Relaxed point defects in Cu2ZnGeTe4 (I-4)

Each is one defect in a periodic cell, named by the atoms that it adds and removes. Nearby atoms may have rearranged, and its site needn't be the most stable one. Unless it was free, the lattice is the bulk crystal's, which may come from another functional.

One interstitial Li atom (Cu12Ge6LiTe24Zn6, charge -1, atomic moments summing to 1.4 μB), relaxed in r2SCAN:
49
Lattice="3.011 -9.0331 -5.9976 3.011 9.0331 -5.9976 9.0331 -3.011 5.9976" pbc="T T T"
Cu 5.986 -3.014 -8.965
Ge 9.039 -0.006 -8.984
Te 7.502 -1.559 -7.493
Te 4.588 1.649 -7.456
Te 4.6 -4.5 -7.383
Cu 3.03 -3.007 -6.012
Cu 9.012 -2.984 -6.011
Zn 6.04 0.037 -5.999
Zn 12.012 0.005 -6.002
Cu 3.039 3.037 -5.992
Zn 6.009 6.015 -5.996
Zn 6.118 -6.076 -5.901
Te 13.663 -4.554 -4.577
Te 4.455 -7.543 -4.503
Te 7.643 -4.503 -4.479
Te 4.482 -1.51 -4.526
Te 10.387 -1.425 -4.541
Te 7.612 1.519 -4.497
Te 4.426 4.551 -4.489
Li 12.049 -6.052 -2.991
Cu 3.035 -5.99 -3.02
Cu 9.086 -6.015 -2.989
Ge 6.035 -3.01 -3.006
Ge 12.045 -2.921 -3.016
Cu 3.038 -0.033 -3.028
Cu 9.008 0.025 -2.97
Ge 6.005 3.017 -3.025
Cu 9.004 6.01 -2.991
Te 7.538 -7.436 -1.51
Te 4.525 -4.572 -1.487
Te 1.544 -1.443 -1.515
Te 7.522 -1.433 -1.474
Te 4.49 1.439 -1.524
Te 10.554 1.423 -1.494
Te 7.482 4.596 -1.497
Te 10.475 -10.67 -1.426
Te 10.486 -4.551 -1.412
Cu 5.957 -0.021 -0.054
Zn 9.024 3.014 -0.081
Cu 6.028 -6.025 -0.017
Cu 0.066 0 -0.045
Zn 8.968 -2.977 0.075
Te 10.681 -1.569 1.433
Te 7.405 1.522 1.4
Te 10.607 -7.526 1.465
Te 7.428 -4.531 1.509
Te 4.576 -1.505 1.482
Ge 9.045 -6.028 2.993
Ge 9.042 -0.092 2.996

One interstitial Li atom (Cu32Ge16LiTe64Zn16, charge +1), relaxed in r2SCAN:
129
Lattice="0 -12.0442 -11.9952 -12.0442 0 -11.9952 12.0442 0 -11.9952" pbc="T T T"
Te -1.517 -10.478 -31.477
Zn 0.005 -12.039 -30.001
Te -4.452 -10.538 -28.512
Te 1.581 -10.537 -28.51
Te -1.571 -7.537 -28.512
Ge 0.021 -9.021 -27.013
Te -7.529 -10.619 -25.482
Te -1.447 -10.646 -25.514
Te 4.526 -10.603 -25.478
Te -4.516 -7.478 -25.504
Te 1.499 -7.465 -25.473
Te -1.488 -4.578 -25.481
Zn -2.955 -9.119 -24.088
Cu 6.022 -12.042 -23.992
Zn 3.018 -9.034 -23.996
Cu -0.004 -6.028 -23.994
Te -10.619 -10.552 -22.508
Te -4.575 -10.568 -22.525
Te 1.451 -10.547 -22.508
Te 7.463 -10.547 -22.51
Li -4.624 -7.579 -22.533
Te -7.521 -7.529 -22.517
Te -1.46 -7.526 -22.51
Te 4.586 -7.524 -22.51
Te -4.57 -4.522 -22.494
Te 1.437 -4.53 -22.509
Te -1.446 -1.51 -22.508
Cu -6.065 -9.074 -20.995
Cu -0.002 -9.041 -21.007
Cu 6.023 -9.037 -21.002
Ge 3.015 -6.026 -21.001
Cu 0.022 -2.997 -21.002
Ge -2.94 -5.954 -20.929
Te -7.542 -10.486 -19.461
Te -1.506 -10.473 -19.472
Te 4.508 -10.476 -19.481
Te -10.535 -7.591 -19.478
Te -4.503 -7.577 -19.487
Te 1.51 -7.594 -19.491
Te 7.538 -7.595 -19.484
Te 4.507 -4.457 -19.482
Te -7.54 -4.437 -19.465
Te -4.508 -1.571 -19.485
Te 1.53 -1.559 -19.481
Te -1.461 -4.401 -19.422
Cu -9.036 -9.025 -17.993
Cu -3.014 -9.039 -17.997
Cu 3.006 -9.037 -18.003
Cu 9.032 -9.036 -18
Zn -6.042 -6.014 -17.982
Zn 0.027 -6.04 -17.972
Zn 6.025 -6.025 -18.01
Cu -3.019 -2.996 -17.978
Cu 3.019 -3.012 -17.997
Te -4.451 -10.533 -16.507
Te 1.571 -10.535 -16.515
Te -7.596 -7.536 -16.505
Te -1.577 -7.533 -16.512
Te 4.448 -7.534 -16.522
Te -10.475 -4.514 -16.509
Te -4.453 -4.513 -16.508
Te 1.586 -4.509 -16.504
Te 7.596 -4.518 -16.517
Te -7.596 -1.509 -16.512
Te -1.556 -1.509 -16.511
Te 4.459 -1.519 -16.508
Ge 5.994 -9.06 -15.02
Ge -6.021 -9.035 -14.994
Ge -0.009 -9.045 -15.007
Cu -9.035 -6.022 -14.999
Cu -3.014 -6.025 -14.999
Cu 3.016 -6.035 -15.004
Cu 9.055 -6.008 -15.013
Ge -6.032 -3.013 -15.002
Ge 0.004 -3.019 -14.995
Ge 6.037 -3.013 -15.004
Cu -3.018 -0.012 -15.016
Cu 3.021 -0.004 -15.003
Te -1.5 -10.605 -13.482
Te -4.527 -7.466 -13.481
Te 1.481 -7.465 -13.496
Te -7.519 -4.582 -13.483
Te -1.498 -4.583 -13.48
Te 4.519 -4.57 -13.49
Te -4.525 -1.451 -13.492
Te 1.508 -1.451 -13.486
Te -10.553 -1.445 -13.485
Te 7.515 -1.437 -13.483
Zn 2.968 -9.068 -12.04
Zn -3.013 -9.035 -12.002
Cu -6.022 -6.024 -11.999
Cu -0.006 -6.027 -11.997
Cu 5.999 -6.014 -12.026
Zn -9.042 -3.018 -12.01
Zn -3.019 -3.02 -12.002
Zn 3.012 -3.009 -11.989
Zn 9.041 -3.005 -12.027
Cu -6.036 -0.02 -12.016
Cu 0.026 -0.019 -11.986
Cu 12.036 -0.01 -12.002
Te -1.445 -7.525 -10.513
Te -4.583 -4.527 -10.514
Te 1.433 -4.523 -10.518
Te -7.466 -1.512 -10.518
Te -1.445 -1.501 -10.521
Te 4.581 -1.496 -10.513
Cu -0.006 -9.033 -9.005
Ge -3.013 -6.025 -9.003
Ge 2.989 -5.991 -8.97
Cu -6.022 -3.017 -9.007
Cu -0.006 -3.01 -9.008
Cu 6.013 -3.009 -9.001
Ge -9.028 0 -9.013
Ge -2.988 -0.013 -8.976
Ge 3.012 -0.003 -8.994
Ge 9.033 -0.002 -9.006
Te -1.517 -4.454 -7.489
Te -4.51 -1.576 -7.484
Te 1.508 -1.571 -7.488
Zn -0.004 -6.016 -6.003
Cu -3.009 -3.014 -6.002
Cu 3 -3.003 -5.993
Zn -6.011 -0.008 -5.992
Zn 0.002 -0.008 -5.997
Zn 6.016 -0.007 -6.01
Te -1.575 -1.513 -4.516
Ge 0.002 -3.009 -3.01
Cu -3.009 -0.002 -3.007
Cu 3 -0.009 -3.013
